Relaxed structures from a DFT study of these cases:
- a 2-atom Ir cluster on TiN(111), with a full layer of O in the places of the next N, and H on one O in three
- a single Ir adatom on TiN(111), with a full layer of O in the places of the next N, and H on one O in three
- a 3-atom Ir cluster on TiN(111), with a full layer of O in the places of the next N, and H on one O in three
- a 4-atom Ir cluster on TiN(111), with a full layer of O in the places of the next N, and H on one O in three
- a 5-atom Ir cluster on TiN(111), with a full layer of O in the places of the next N, and H on one O in three
- a 6-atom Ir cluster on TiN(111), with a full layer of O in the places of the next N, and H on one O in three

They can include metastable forms and reference structures, such as a clean host or a free molecule. Learned potentials proposed many of the starting structures, and made any amorphous part.

A slab (H4Ir3N36O24Ti48, net moment 4.6 μB), relaxed in PBEsol with the first 48 atoms held:
115
Lattice="10.3475 0 0 -5.1737 8.9612 0 0 0 28.8" pbc="T T F"
O 4.307 1.491 2
O 9.481 1.491 2
O 1.72 2.984 2
O 6.894 2.984 2
O -0.866 4.478 2
O 4.307 4.478 2
O 1.72 5.971 2
O 6.894 5.971 2
O -0.866 7.465 2
O 4.307 7.465 2
O -3.454 8.958 2
O 1.72 8.958 2
Ti 0.858 1.491 2.95
Ti 6.032 1.491 2.95
Ti 3.445 2.984 2.95
Ti 8.619 2.984 2.95
Ti 0.858 4.478 2.95
Ti 6.032 4.478 2.95
Ti -1.729 5.971 2.95
Ti 3.445 5.971 2.95
Ti 0.858 7.465 2.95
Ti 6.031 7.465 2.95
Ti -1.729 8.958 2.95
Ti 3.445 8.958 2.95
N 2.583 1.491 4.17
N 7.756 1.491 4.17
N -0.004 2.984 4.17
N 5.17 2.984 4.17
N 2.583 4.478 4.17
N 7.756 4.478 4.17
N -0.004 5.971 4.17
N 5.17 5.971 4.17
N -2.591 7.465 4.17
N 2.583 7.465 4.17
N -0.004 8.958 4.17
N 5.17 8.958 4.17
Ti 4.307 1.491 5.389
Ti 9.481 1.491 5.389
Ti 1.72 2.984 5.389
Ti 6.894 2.984 5.389
Ti -0.866 4.478 5.389
Ti 4.307 4.478 5.389
Ti 1.72 5.971 5.389
Ti 6.894 5.971 5.389
Ti -0.866 7.465 5.389
Ti 4.307 7.465 5.389
Ti -3.454 8.958 5.389
Ti 1.72 8.958 5.389
N 0.855 1.491 6.6
N 6.029 1.496 6.602
N 3.448 2.986 6.601
N 8.621 2.984 6.6
N 0.86 4.475 6.601
N 6.029 4.476 6.601
N -1.727 5.974 6.6
N 3.443 5.974 6.603
N 0.863 7.467 6.602
N 6.034 7.462 6.601
N -1.729 8.956 6.6
N 3.441 8.955 6.602
Ti 2.582 1.492 7.812
Ti 7.754 1.49 7.816
Ti -0.004 2.984 7.827
Ti 5.166 2.991 7.842
Ti 2.587 4.479 7.818
Ti 7.755 4.479 7.812
Ti 0.002 5.972 7.812
Ti 5.166 5.968 7.819
Ti -2.59 7.465 7.827
Ti 2.585 7.461 7.84
Ti -0.003 8.959 7.816
Ti 5.166 8.953 7.812
N -0.865 1.498 9.037
N 4.317 1.496 9.034
N 1.706 2.98 9.028
N 6.885 2.978 9.034
N -0.867 4.467 9.026
N 4.313 4.469 9.039
N -3.442 5.982 9.028
N 1.722 5.982 9.035
N -0.874 7.467 9.037
N 4.297 7.469 9.035
N -3.443 8.954 9.025
N 1.724 8.952 9.046
Ti 3.484 0.069 10.214
Ti 8.658 0.063 10.226
Ti 0.894 1.422 10.207
Ti 6.069 1.427 10.233
Ti 3.381 2.96 10.187
Ti 8.537 2.987 10.214
Ti 0.863 4.538 10.182
Ti 6.085 4.521 10.187
Ti -1.687 5.906 10.207
Ti 3.47 5.929 10.171
Ti 0.782 7.465 10.226
Ti 5.977 7.491 10.182
O 10.346 0.001 11.221
O 2.572 1.486 11.22
O 7.761 1.494 11.224
O -2.581 4.485 11.22
O -0.008 5.971 11.221
O -0.009 8.957 11.224
O -0.007 2.982 11.334
O 5.163 2.995 11.328
O 2.531 4.436 11.29
O 5.231 5.996 11.29
O -2.587 7.466 11.334
O 2.584 7.462 11.336
H 0.016 2.999 12.309
H 5.047 3.196 12.291
H 2.698 7.266 12.298
H -2.615 7.455 12.309
Ir 2.821 4.604 13.271
Ir 4.942 5.828 13.271
Ir 3.892 5.198 15.274

A slab (H4Ir4N36O24Ti48, net moment 5.3 μB), relaxed in r2SCAN+rVV10 with the first 48 atoms held:
116
Lattice="10.3475 0 0 -5.1737 8.9612 0 0 0 28.8" pbc="T T F"
O 4.307 1.491 2
O 9.481 1.491 2
O 1.72 2.984 2
O 6.894 2.984 2
O -0.866 4.478 2
O 4.307 4.478 2
O 1.72 5.971 2
O 6.894 5.971 2
O -0.866 7.465 2
O 4.307 7.465 2
O -3.454 8.958 2
O 1.72 8.958 2
Ti 0.858 1.491 2.95
Ti 6.032 1.491 2.95
Ti 3.445 2.984 2.95
Ti 8.618 2.984 2.95
Ti 0.858 4.478 2.95
Ti 6.032 4.478 2.95
Ti -1.729 5.971 2.95
Ti 3.445 5.971 2.95
Ti 0.858 7.465 2.95
Ti 6.031 7.465 2.95
Ti -1.729 8.958 2.95
Ti 3.445 8.958 2.95
N 2.583 1.491 4.17
N 7.756 1.491 4.17
N -0.004 2.984 4.17
N 5.17 2.984 4.17
N 2.583 4.478 4.17
N 7.756 4.478 4.17
N -0.004 5.971 4.17
N 5.17 5.971 4.17
N -2.591 7.465 4.17
N 2.583 7.465 4.17
N -0.004 8.958 4.17
N 5.17 8.958 4.17
Ti 4.307 1.491 5.389
Ti 9.481 1.491 5.389
Ti 1.72 2.984 5.389
Ti 6.894 2.984 5.389
Ti -0.866 4.478 5.389
Ti 4.307 4.478 5.389
Ti 1.72 5.971 5.389
Ti 6.894 5.971 5.389
Ti -0.866 7.465 5.389
Ti 4.307 7.465 5.389
Ti -3.454 8.958 5.389
Ti 1.72 8.958 5.389
N 0.858 1.492 6.612
N 6.029 1.49 6.614
N 3.447 2.986 6.613
N 8.621 2.982 6.613
N 0.855 4.478 6.614
N 6.031 4.476 6.612
N -1.729 5.974 6.614
N 3.445 5.976 6.615
N -4.31 7.465 6.614
N 0.86 7.465 6.616
N -1.729 8.956 6.615
N 3.445 8.954 6.615
Ti 2.586 1.492 7.838
Ti 7.756 1.487 7.835
Ti -0.003 2.986 7.845
Ti 5.171 2.984 7.845
Ti 2.582 4.48 7.835
Ti 7.76 4.476 7.838
Ti -0.005 5.978 7.842
Ti 5.171 5.971 7.837
Ti -0.004 8.952 7.841
Ti 5.171 8.958 7.838
Ti -2.582 7.465 7.862
Ti 2.577 7.465 7.857
N -0.862 1.497 9.072
N 4.31 1.505 9.063
N 1.713 2.975 9.058
N 6.886 2.994 9.058
N -0.864 4.465 9.063
N 4.312 4.473 9.072
N -3.453 5.983 9.064
N 1.731 5.977 9.065
N -0.874 7.465 9.073
N 4.3 7.465 9.077
N -3.453 8.947 9.064
N 1.731 8.953 9.065
Ti 3.443 0.054 10.229
Ti 6.078 1.468 10.214
Ti 0.905 4.501 10.214
Ti -1.73 5.916 10.229
Ti 0.823 7.465 10.219
Ti 8.651 0.052 10.276
Ti 0.901 1.419 10.258
Ti 3.368 2.991 10.253
Ti 8.541 2.979 10.253
Ti 6.074 4.551 10.259
Ti 3.478 5.918 10.275
Ti 5.971 7.466 10.28
O 10.343 0.001 11.267
O 5.169 0.073 11.335
O 2.586 1.5 11.265
O 7.753 1.49 11.266
O 2.579 4.479 11.266
O 7.759 4.469 11.265
O -0.004 5.895 11.335
O 5.17 5.969 11.267
O -0.005 2.974 11.383
O 5.17 2.995 11.383
O -2.586 7.466 11.371
O 2.589 7.466 11.377
H 0.003 2.974 12.349
H 5.177 2.993 12.348
H -2.458 7.465 12.391
H 2.481 7.465 12.396
Ir 0.035 6.136 13.327
Ir 0.034 8.793 13.327
Ir -1.579 7.464 14.418
Ir 1.623 7.465 14.458

A slab (H4Ir4N36O24Ti48, net moment 6.2 μB), relaxed in r2SCAN+rVV10 with the first 48 atoms held:
116
Lattice="10.3475 0 0 -5.1737 8.9612 0 0 0 28.8" pbc="T T F"
O 4.307 1.491 2
O 9.481 1.491 2
O 1.72 2.984 2
O 6.894 2.984 2
O -0.866 4.478 2
O 4.307 4.478 2
O 1.72 5.971 2
O 6.894 5.971 2
O -0.866 7.465 2
O 4.307 7.465 2
O -3.454 8.958 2
O 1.72 8.958 2
Ti 0.858 1.491 2.95
Ti 6.032 1.491 2.95
Ti 3.445 2.984 2.95
Ti 8.618 2.984 2.95
Ti 0.858 4.478 2.95
Ti 6.032 4.478 2.95
Ti -1.729 5.971 2.95
Ti 3.445 5.971 2.95
Ti 0.858 7.465 2.95
Ti 6.031 7.465 2.95
Ti -1.729 8.958 2.95
Ti 3.445 8.958 2.95
N 2.583 1.491 4.17
N 7.756 1.491 4.17
N -0.004 2.984 4.17
N 5.17 2.984 4.17
N 2.583 4.478 4.17
N 7.756 4.478 4.17
N -0.004 5.971 4.17
N 5.17 5.971 4.17
N -2.591 7.465 4.17
N 2.583 7.465 4.17
N -0.004 8.958 4.17
N 5.17 8.958 4.17
Ti 4.307 1.491 5.389
Ti 9.481 1.491 5.389
Ti 1.72 2.984 5.389
Ti 6.894 2.984 5.389
Ti -0.866 4.478 5.389
Ti 4.307 4.478 5.389
Ti 1.72 5.971 5.389
Ti 6.894 5.971 5.389
Ti -0.866 7.465 5.389
Ti 4.307 7.465 5.389
Ti -3.454 8.958 5.389
Ti 1.72 8.958 5.389
N 0.856 1.494 6.614
N 6.029 1.491 6.614
N 3.448 2.984 6.614
N 8.622 2.984 6.614
N 0.857 4.475 6.615
N 6.032 4.475 6.614
N -1.73 5.974 6.614
N 3.446 5.974 6.614
N 0.861 7.463 6.614
N 6.035 7.467 6.615
N -1.732 8.957 6.615
N 3.443 8.956 6.614
Ti 2.581 1.492 7.84
Ti 7.754 1.493 7.841
Ti 5.172 2.985 7.85
Ti 2.581 4.481 7.841
Ti 7.76 4.479 7.837
Ti -0.007 5.969 7.837
Ti 5.176 5.971 7.839
Ti 2.581 7.463 7.849
Ti -0.007 8.953 7.839
Ti 5.169 8.96 7.84
Ti -0.006 2.988 7.858
Ti -2.588 7.461 7.854
N -0.857 1.495 9.068
N 4.312 1.5 9.073
N 1.712 2.978 9.068
N 6.881 2.982 9.067
N -0.86 4.468 9.066
N 4.307 4.467 9.064
N 1.729 5.982 9.067
N 6.892 5.983 9.063
N -0.875 7.473 9.063
N 4.296 7.465 9.073
N -3.448 8.949 9.077
N 1.73 8.953 9.064
Ti 8.559 2.96 10.23
Ti 0.909 4.517 10.231
Ti 6.043 4.536 10.229
Ti -1.711 5.94 10.192
Ti 0.803 7.484 10.229
Ti 3.483 0.063 10.268
Ti 8.656 0.066 10.262
Ti 0.895 1.428 10.273
Ti 6.068 1.421 10.259
Ti 3.368 2.986 10.261
Ti 3.488 5.905 10.259
Ti 5.956 7.465 10.267
O 2.586 1.492 11.267
O 7.75 1.49 11.265
O 2.586 4.483 11.265
O 7.738 4.467 11.323
O 0.014 5.982 11.323
O 5.171 5.97 11.266
O -0.004 8.957 11.266
O 5.167 8.956 11.267
O -0.005 2.986 11.377
O 5.17 2.985 11.388
O -2.588 7.46 11.381
O 2.582 7.465 11.388
H -0.086 3.125 12.339
H -2.511 7.326 12.342
H 5.189 3.002 12.353
H 2.557 7.456 12.353
Ir -2.305 4.591 13.357
Ir -0.243 5.778 13.357
Ir -2.25 4.539 15.674
Ir -0.233 5.712 15.673

A slab (H4Ir4N36O24Ti48, net moment 1.8 μB), relaxed in r2SCAN+rVV10 with the first 48 atoms held:
116
Lattice="10.3475 0 0 -5.1737 8.9612 0 0 0 28.8" pbc="T T F"
O 4.307 1.491 2
O 9.481 1.491 2
O 1.72 2.984 2
O 6.894 2.984 2
O -0.866 4.478 2
O 4.307 4.478 2
O 1.72 5.971 2
O 6.894 5.971 2
O -0.866 7.465 2
O 4.307 7.465 2
O -3.454 8.958 2
O 1.72 8.958 2
Ti 0.858 1.491 2.95
Ti 6.032 1.491 2.95
Ti 3.445 2.984 2.95
Ti 8.618 2.984 2.95
Ti 0.858 4.478 2.95
Ti 6.032 4.478 2.95
Ti -1.729 5.971 2.95
Ti 3.445 5.971 2.95
Ti 0.858 7.465 2.95
Ti 6.031 7.465 2.95
Ti -1.729 8.958 2.95
Ti 3.445 8.958 2.95
N 2.583 1.491 4.17
N 7.756 1.491 4.17
N -0.004 2.984 4.17
N 5.17 2.984 4.17
N 2.583 4.478 4.17
N 7.756 4.478 4.17
N -0.004 5.971 4.17
N 5.17 5.971 4.17
N -2.591 7.465 4.17
N 2.583 7.465 4.17
N -0.004 8.958 4.17
N 5.17 8.958 4.17
Ti 4.307 1.491 5.389
Ti 9.481 1.491 5.389
Ti 1.72 2.984 5.389
Ti 6.894 2.984 5.389
Ti -0.866 4.478 5.389
Ti 4.307 4.478 5.389
Ti 1.72 5.971 5.389
Ti 6.894 5.971 5.389
Ti -0.866 7.465 5.389
Ti 4.307 7.465 5.389
Ti -3.454 8.958 5.389
Ti 1.72 8.958 5.389
N 8.609 0.001 6.602
N 0.864 1.492 6.606
N 6.036 1.49 6.608
N -1.719 2.987 6.616
N 3.457 2.983 6.609
N 0.86 4.48 6.614
N 6.04 4.477 6.61
N -1.731 5.973 6.615
N 3.434 5.97 6.603
N 0.846 7.465 6.613
N 6.031 7.465 6.611
N -1.73 8.955 6.615
Ti 5.168 0.013 7.821
Ti 10.328 0.017 7.786
Ti 2.585 1.506 7.833
Ti 7.755 1.504 7.844
Ti 0.02 2.976 7.832
Ti 5.195 2.985 7.826
Ti -2.58 4.473 7.85
Ti 2.594 4.457 7.837
Ti -0.019 5.963 7.838
Ti 5.157 5.957 7.785
Ti -2.596 7.457 7.844
Ti 2.578 7.467 7.826
N 1.725 0.003 9.033
N 1.737 5.979 9.047
N 4.283 7.465 9.03
N 4.307 1.484 9.072
N 9.488 1.485 9.065
N 1.71 2.979 9.058
N 6.888 2.991 9.055
N -0.879 4.495 9.097
N 4.306 4.483 9.056
N 6.905 5.957 9.057
N -0.872 7.456 9.102
N 1.735 8.956 9.052
Ti 0.906 1.435 10.228
Ti 6.094 1.46 10.224
Ti 3.38 2.974 10.229
Ti 8.569 2.973 10.224
Ti 0.911 4.525 10.218
Ti 6.031 4.517 10.208
Ti 5.936 7.455 10.207
Ti 8.623 0.02 10.325
Ti 3.426 5.959 10.338
Ti 0.879 7.482 10.272
Ti -1.69 8.946 10.336
Ti -1.702 5.961 10.477
O -2.769 7.477 11.128
O 2.605 4.477 11.248
O 0.091 5.961 11.222
O 5.146 5.971 11.226
O 2.614 7.467 11.232
O 5.17 8.958 11.245
O 5.281 0.056 11.32
O 2.599 1.507 11.343
O 7.781 1.489 11.254
O 0.012 2.985 11.382
O 5.163 2.981 11.377
O 7.719 4.383 11.398
H 0.05 2.955 12.346
H 5.156 2.98 12.343
Ir 3.688 0.107 12.815
Ir -2.14 5.621 12.983
Ir -3.348 7.658 13.382
H 0.769 6.85 13.96
Ir -0.766 7.185 14.124
H -3.527 7.743 14.928

A slab (H4Ir4N36O24Ti48, net moment 5 μB), relaxed in RPBE with the first 48 atoms held:
116
Lattice="10.3475 0 0 -5.1737 8.9612 0 0 0 28.8" pbc="T T F"
O 4.307 1.491 2
O 9.481 1.491 2
O 1.72 2.984 2
O 6.894 2.984 2
O -0.866 4.478 2
O 4.307 4.478 2
O 1.72 5.971 2
O 6.894 5.971 2
O -0.866 7.465 2
O 4.307 7.465 2
O -3.454 8.958 2
O 1.72 8.958 2
Ti 0.858 1.491 2.95
Ti 6.032 1.491 2.95
Ti 3.445 2.984 2.95
Ti 8.619 2.984 2.95
Ti 0.858 4.478 2.95
Ti 6.032 4.478 2.95
Ti -1.729 5.971 2.95
Ti 3.445 5.971 2.95
Ti 0.858 7.465 2.95
Ti 6.031 7.465 2.95
Ti -1.729 8.958 2.95
Ti 3.445 8.958 2.95
N 2.583 1.491 4.17
N 7.756 1.491 4.17
N -0.004 2.984 4.17
N 5.17 2.984 4.17
N 2.583 4.478 4.17
N 7.756 4.478 4.17
N -0.004 5.971 4.17
N 5.17 5.971 4.17
N -2.591 7.465 4.17
N 2.583 7.465 4.17
N -0.004 8.958 4.17
N 5.17 8.958 4.17
Ti 4.307 1.491 5.389
Ti 9.481 1.491 5.389
Ti 1.72 2.984 5.389
Ti 6.894 2.984 5.389
Ti -0.866 4.478 5.389
Ti 4.307 4.478 5.389
Ti 1.72 5.971 5.389
Ti 6.894 5.971 5.389
Ti -0.866 7.465 5.389
Ti 4.307 7.465 5.389
Ti -3.454 8.958 5.389
Ti 1.72 8.958 5.389
N 0.858 1.493 6.645
N 6.028 1.49 6.648
N 3.447 2.987 6.645
N 8.621 2.982 6.645
N 0.855 4.479 6.648
N 6.032 4.476 6.645
N -1.729 5.974 6.647
N 3.443 5.977 6.647
N -4.309 7.465 6.646
N -1.729 8.955 6.647
N 3.443 8.953 6.647
N 0.86 7.465 6.651
Ti 2.588 1.492 7.892
Ti 7.755 1.487 7.89
Ti -0.003 2.986 7.895
Ti 5.17 2.983 7.895
Ti 2.582 4.481 7.89
Ti 7.762 4.476 7.891
Ti -0.007 5.977 7.899
Ti 5.17 5.972 7.89
Ti -2.581 7.465 7.912
Ti 2.576 7.465 7.909
Ti -0.006 8.953 7.899
Ti 5.17 8.957 7.891
N -0.862 1.496 9.142
N 4.31 1.504 9.138
N 1.71 2.981 9.133
N 6.883 2.988 9.132
N -0.864 4.464 9.139
N 4.312 4.473 9.142
N -3.449 5.982 9.138
N 1.727 5.978 9.142
N 4.3 7.465 9.148
N -3.449 8.948 9.138
N 1.727 8.951 9.142
N -0.873 7.465 9.15
Ti 3.449 0.052 10.328
Ti 0.899 1.42 10.346
Ti 6.072 1.459 10.318
Ti 3.369 2.991 10.342
Ti 8.542 2.978 10.342
Ti 0.898 4.509 10.318
Ti 6.072 4.548 10.347
Ti -1.724 5.917 10.328
Ti 0.821 7.465 10.321
Ti 8.652 0.051 10.362
Ti 3.478 5.918 10.362
Ti 5.969 7.465 10.368
O 10.344 0 11.387
O 2.581 1.502 11.383
O 7.757 1.492 11.385
O 2.583 4.477 11.385
O 7.755 4.467 11.383
O 5.171 5.968 11.387
O 5.166 0.066 11.5
O -0.006 2.968 11.513
O 5.168 3.001 11.513
O -0.008 5.902 11.5
O -2.593 7.465 11.502
O 2.591 7.465 11.511
H -0.002 2.959 12.484
H 5.171 3.009 12.484
H -2.479 7.465 12.521
H 2.492 7.465 12.526
Ir 0.031 6.128 13.543
Ir 0.031 8.802 13.543
Ir -1.618 7.465 14.638
Ir 1.641 7.465 14.697

A slab (H4Ir4N36O24Ti48, net moment 2 μB), relaxed in PBEsol with the first 48 atoms held:
116
Lattice="10.3475 0 0 -5.1737 8.9612 0 0 0 28.8" pbc="T T F"
O 4.307 1.491 2
O 9.481 1.491 2
O 1.72 2.984 2
O 6.894 2.984 2
O -0.866 4.478 2
O 4.307 4.478 2
O 1.72 5.971 2
O 6.894 5.971 2
O -0.866 7.465 2
O 4.307 7.465 2
O -3.454 8.958 2
O 1.72 8.958 2
Ti 0.858 1.491 2.95
Ti 6.032 1.491 2.95
Ti 3.445 2.984 2.95
Ti 8.619 2.984 2.95
Ti 0.858 4.478 2.95
Ti 6.032 4.478 2.95
Ti -1.729 5.971 2.95
Ti 3.445 5.971 2.95
Ti 0.858 7.465 2.95
Ti 6.031 7.465 2.95
Ti -1.729 8.958 2.95
Ti 3.445 8.958 2.95
N 2.583 1.491 4.17
N 7.756 1.491 4.17
N -0.004 2.984 4.17
N 5.17 2.984 4.17
N 2.583 4.478 4.17
N 7.756 4.478 4.17
N -0.004 5.971 4.17
N 5.17 5.971 4.17
N -2.591 7.465 4.17
N 2.583 7.465 4.17
N -0.004 8.958 4.17
N 5.17 8.958 4.17
Ti 4.307 1.491 5.389
Ti 9.481 1.491 5.389
Ti 1.72 2.984 5.389
Ti 6.894 2.984 5.389
Ti -0.866 4.478 5.389
Ti 4.307 4.478 5.389
Ti 1.72 5.971 5.389
Ti 6.894 5.971 5.389
Ti -0.866 7.465 5.389
Ti 4.307 7.465 5.389
Ti -3.454 8.958 5.389
Ti 1.72 8.958 5.389
N 0.857 1.493 6.6
N 6.028 1.491 6.602
N 3.447 2.986 6.6
N 8.621 2.983 6.6
N 0.855 4.478 6.602
N 6.031 4.475 6.6
N -1.728 5.975 6.602
N 3.444 5.977 6.602
N -4.31 7.465 6.601
N 0.86 7.465 6.606
N -1.729 8.954 6.601
N 3.444 8.952 6.602
Ti 2.586 1.491 7.811
Ti 7.757 1.488 7.81
Ti -0.005 2.984 7.825
Ti 5.169 2.984 7.825
Ti 2.583 4.481 7.81
Ti 7.759 4.478 7.811
Ti -0.006 5.975 7.82
Ti 5.17 5.972 7.813
Ti -2.583 7.465 7.841
Ti 2.578 7.465 7.84
Ti -0.006 8.954 7.82
Ti 5.17 8.958 7.813
N -0.861 1.494 9.037
N 4.307 1.505 9.028
N 1.711 2.977 9.024
N 6.885 2.992 9.024
N -0.866 4.463 9.028
N 4.312 4.474 9.037
N -3.452 5.981 9.031
N 1.729 5.978 9.032
N -0.871 7.465 9.041
N 4.302 7.465 9.041
N -3.452 8.949 9.031
N 1.729 8.951 9.032
Ti 3.44 0.055 10.192
Ti 8.65 0.05 10.229
Ti 0.898 1.419 10.216
Ti 6.078 1.465 10.175
Ti 3.368 2.99 10.205
Ti 8.542 2.978 10.205
Ti 0.904 4.503 10.175
Ti 6.072 4.55 10.216
Ti -1.733 5.913 10.192
Ti 3.477 5.918 10.229
Ti 0.826 7.465 10.184
Ti 5.971 7.465 10.237
O 10.345 0 11.224
O 2.582 1.502 11.221
O 7.756 1.492 11.22
O 2.582 4.477 11.22
O 7.756 4.466 11.221
O 5.171 5.969 11.224
O 5.165 0.086 11.309
O -0.006 2.979 11.331
O 5.168 2.99 11.331
O -0.009 5.882 11.309
O -2.589 7.465 11.315
O 2.594 7.465 11.322
H 5.172 2.924 12.305
H -0.002 3.044 12.305
H -2.43 7.465 12.373
H 2.449 7.465 12.378
Ir 0.019 6.199 13.257
Ir 0.019 8.731 13.257
Ir -1.684 7.465 14.29
Ir 1.708 7.465 14.315

A slab (H4Ir4N36O24Ti48, net moment 2.5 μB), relaxed in RPBE with the first 48 atoms held:
116
Lattice="10.3475 0 0 -5.1737 8.9612 0 0 0 28.8" pbc="T T F"
O 4.307 1.491 2
O 9.481 1.491 2
O 1.72 2.984 2
O 6.894 2.984 2
O -0.866 4.478 2
O 4.307 4.478 2
O 1.72 5.971 2
O 6.894 5.971 2
O -0.866 7.465 2
O 4.307 7.465 2
O -3.454 8.958 2
O 1.72 8.958 2
Ti 0.858 1.491 2.95
Ti 6.032 1.491 2.95
Ti 3.445 2.984 2.95
Ti 8.619 2.984 2.95
Ti 0.858 4.478 2.95
Ti 6.032 4.478 2.95
Ti -1.729 5.971 2.95
Ti 3.445 5.971 2.95
Ti 0.858 7.465 2.95
Ti 6.031 7.465 2.95
Ti -1.729 8.958 2.95
Ti 3.445 8.958 2.95
N 2.583 1.491 4.17
N 7.756 1.491 4.17
N -0.004 2.984 4.17
N 5.17 2.984 4.17
N 2.583 4.478 4.17
N 7.756 4.478 4.17
N -0.004 5.971 4.17
N 5.17 5.971 4.17
N -2.591 7.465 4.17
N 2.583 7.465 4.17
N -0.004 8.958 4.17
N 5.17 8.958 4.17
Ti 4.307 1.491 5.389
Ti 9.481 1.491 5.389
Ti 1.72 2.984 5.389
Ti 6.894 2.984 5.389
Ti -0.866 4.478 5.389
Ti 4.307 4.478 5.389
Ti 1.72 5.971 5.389
Ti 6.894 5.971 5.389
Ti -0.866 7.465 5.389
Ti 4.307 7.465 5.389
Ti -3.454 8.958 5.389
Ti 1.72 8.958 5.389
N 0.855 1.497 6.646
N 6.029 1.491 6.646
N 3.448 2.986 6.647
N 8.621 2.985 6.648
N 0.857 4.476 6.647
N 6.034 4.475 6.647
N -1.73 5.973 6.649
N 3.447 5.974 6.646
N -4.311 7.466 6.646
N 0.859 7.462 6.647
N -1.732 8.956 6.646
N 3.442 8.956 6.646
Ti 2.581 1.491 7.892
Ti 7.753 1.495 7.896
Ti -0.009 2.992 7.91
Ti 5.174 2.985 7.899
Ti -2.586 4.479 7.897
Ti 2.58 4.483 7.896
Ti -0.008 5.968 7.897
Ti 5.176 5.971 7.893
Ti -2.589 7.461 7.905
Ti 2.581 7.461 7.898
Ti -0.007 8.952 7.893
Ti 5.17 8.96 7.892
N -0.858 1.498 9.139
N 4.312 1.499 9.143
N 1.709 2.981 9.139
N 6.881 2.982 9.142
N -0.861 4.468 9.149
N 4.31 4.468 9.136
N -3.452 5.981 9.142
N 1.729 5.982 9.142
N -0.875 7.469 9.142
N 4.298 7.465 9.143
N -3.448 8.949 9.148
N 1.727 8.951 9.136
Ti 8.656 0.067 10.345
Ti 6.066 1.419 10.347
Ti 3.365 2.986 10.345
Ti 8.557 2.963 10.326
Ti 0.908 4.521 10.326
Ti 6.044 4.531 10.326
Ti -1.71 5.939 10.3
Ti 3.49 5.907 10.347
Ti 0.806 7.481 10.326
Ti 3.483 0.063 10.356
Ti 0.895 1.427 10.361
Ti 5.956 7.466 10.356
O 2.586 1.493 11.387
O 7.748 1.484 11.384
O 2.592 4.482 11.384
O 5.169 5.973 11.387
O -0.005 8.96 11.387
O 5.166 8.957 11.387
O -0.002 2.981 11.5
O 5.158 2.977 11.52
O 7.721 4.463 11.498
O 0.026 5.995 11.497
O -2.592 7.467 11.509
O 2.594 7.471 11.52
H 5.124 2.965 12.49
H -0.084 3.122 12.468
H -2.517 7.337 12.475
H 2.622 7.494 12.49
Ir -2.275 4.582 13.553
Ir -0.252 5.748 13.553
Ir -2.252 4.549 15.872
Ir -0.235 5.718 15.872

A slab (H4Ir4N36O24Ti48, net moment 2.3 μB), relaxed in PBEsol with the first 48 atoms held:
116
Lattice="10.3475 0 0 -5.1737 8.9612 0 0 0 28.8" pbc="T T F"
O 4.307 1.491 2
O 9.481 1.491 2
O 1.72 2.984 2
O 6.894 2.984 2
O -0.866 4.478 2
O 4.307 4.478 2
O 1.72 5.971 2
O 6.894 5.971 2
O -0.866 7.465 2
O 4.307 7.465 2
O -3.454 8.958 2
O 1.72 8.958 2
Ti 0.858 1.491 2.95
Ti 6.032 1.491 2.95
Ti 3.445 2.984 2.95
Ti 8.619 2.984 2.95
Ti 0.858 4.478 2.95
Ti 6.032 4.478 2.95
Ti -1.729 5.971 2.95
Ti 3.445 5.971 2.95
Ti 0.858 7.465 2.95
Ti 6.031 7.465 2.95
Ti -1.729 8.958 2.95
Ti 3.445 8.958 2.95
N 2.583 1.491 4.17
N 7.756 1.491 4.17
N -0.004 2.984 4.17
N 5.17 2.984 4.17
N 2.583 4.478 4.17
N 7.756 4.478 4.17
N -0.004 5.971 4.17
N 5.17 5.971 4.17
N -2.591 7.465 4.17
N 2.583 7.465 4.17
N -0.004 8.958 4.17
N 5.17 8.958 4.17
Ti 4.307 1.491 5.389
Ti 9.481 1.491 5.389
Ti 1.72 2.984 5.389
Ti 6.894 2.984 5.389
Ti -0.866 4.478 5.389
Ti 4.307 4.478 5.389
Ti 1.72 5.971 5.389
Ti 6.894 5.971 5.389
Ti -0.866 7.465 5.389
Ti 4.307 7.465 5.389
Ti -3.454 8.958 5.389
Ti 1.72 8.958 5.389
N 0.855 1.497 6.602
N 6.03 1.491 6.6
N 3.447 2.985 6.601
N 8.622 2.985 6.603
N 0.856 4.475 6.603
N 6.034 4.474 6.601
N -1.73 5.974 6.603
N 3.446 5.973 6.6
N -4.311 7.467 6.601
N 0.86 7.461 6.601
N -1.733 8.956 6.601
N 3.443 8.956 6.601
Ti 10.345 -0.001 7.816
Ti 2.58 1.49 7.816
Ti 7.754 1.494 7.817
Ti -0.008 2.992 7.845
Ti 5.173 2.983 7.828
Ti -2.586 4.479 7.819
Ti 2.58 4.481 7.817
Ti -0.009 5.968 7.819
Ti 5.176 5.972 7.812
Ti -2.59 7.463 7.834
Ti 2.582 7.462 7.828
Ti -0.007 8.954 7.812
N -0.857 1.498 9.035
N 4.31 1.498 9.036
N 1.71 2.979 9.035
N 6.882 2.98 9.032
N -0.861 4.468 9.043
N 4.305 4.468 9.024
N -3.453 5.983 9.032
N 1.73 5.98 9.032
N -0.876 7.47 9.032
N 4.299 7.466 9.036
N -3.448 8.95 9.045
N 1.73 8.955 9.024
Ti 3.485 0.063 10.225
Ti 8.658 0.068 10.212
Ti 0.897 1.424 10.233
Ti 6.067 1.419 10.21
Ti 3.364 2.986 10.212
Ti 8.556 2.956 10.192
Ti 0.914 4.518 10.192
Ti 6.033 4.532 10.179
Ti -1.712 5.942 10.157
Ti 3.49 5.906 10.21
Ti 0.811 7.492 10.178
Ti 5.955 7.463 10.225
O 2.589 1.492 11.223
O 7.745 1.483 11.221
O 2.595 4.483 11.221
O 5.167 5.97 11.221
O -0.001 8.96 11.221
O 5.165 8.954 11.223
O -0.003 2.983 11.324
O 5.162 2.979 11.337
O 7.696 4.461 11.302
O 0.041 6.015 11.302
O -2.586 7.456 11.337
O 2.591 7.469 11.337
H 5.151 2.983 12.311
H -0.123 3.19 12.289
H -2.481 7.275 12.301
H 2.593 7.481 12.311
Ir -2.231 4.531 13.269
Ir -0.229 5.687 13.269
Ir -2.187 4.468 15.553
Ir -0.2 5.614 15.553
